Orthorhombic BaSrSc4S4Se4 from first principles

BaSrSc4S4Se4 was derived from BaIn2S2Se2 (Cccm; itself a constructed crystal) by replacing In by Sc, then replacing 50% of the Ba by Sr in an ordered pattern.

Method
r2SCAN: meta-GGA DFT (our DFT code), gave the structure
HSE06: hybrid DFT (VASP), at the r2SCAN geometry
PBEsol: plane-wave DFT (our DFT code), relaxed for itself

Computing times, on virtual CPUs of a shared AMD EPYC server
Method | k-points | One run
r2SCAN (our DFT code) | 4×4×2 | 97 s on 1 CPU
PBEsol (our DFT code) | 4×4×2 | 51 s on 1 CPU
MS2 (VASP) | 4×4×2 | not given
HSE06 (VASP) | 3×3×1 | not given
DSH (VASP) | 3×3×1 | not given
One run is the wall time to compute the 14-atom cell from scratch, at fixed geometry with those k-points, plus any analysis of its bands, orbitals and charges, which differs between methods. One run of DSH (VASP) leaves out the run for its permittivity.

A machine-learned potential finds that this structure, once disturbed, distorts and gains at least 37 meV per atom. The formation energy's elemental references include the S8 molecule.

Structure
The crystal is orthorhombic (C222). Its primitive cell in extended XYZ format, in Å:
14
Lattice="3.4071 -5.5009 0 3.4071 5.5009 0 0 0 10.8844" pbc="T T T"
S 1.432 0.98 0.073
S 5.383 -0.98 0.073
S 1.432 -0.98 5.369
S 5.383 0.98 5.369
Se 1.704 2.75 3.419
Se 1.704 2.75 7.197
Se 1.704 -2.75 2.024
Se 1.704 -2.75 9.129
Sc 3.452 -2.488 0.136
Sc 3.362 2.488 0.136
Sc 3.452 2.488 5.306
Sc 3.362 -2.488 5.306
Sr 0 0 2.721
Ba 0 0 8.163

Properties
Band gap (eV): r2SCAN gives 2.53, HSE06 gives 3.26, PBEsol gives 1.90
Formation energy (eV/atom): r2SCAN gives −2.036, PBEsol gives −1.762
Volume per atom (Å³): r2SCAN gives 29.14, PBEsol gives 27.66
Harmonic-mean electron mass (m_e): r2SCAN gives 0.929, PBEsol gives 0.777

In r2SCAN the gap is indirect; the valence edge is mainly Se p and S p; the conduction edge is mainly Sc d. The hybrid DSH in the program VASP disagrees on the band gap, giving 4.18 eV.

Stability
At 0 K, r2SCAN finds it unstable, with imaginary vibration at the zone centre (down to 34i cm⁻¹).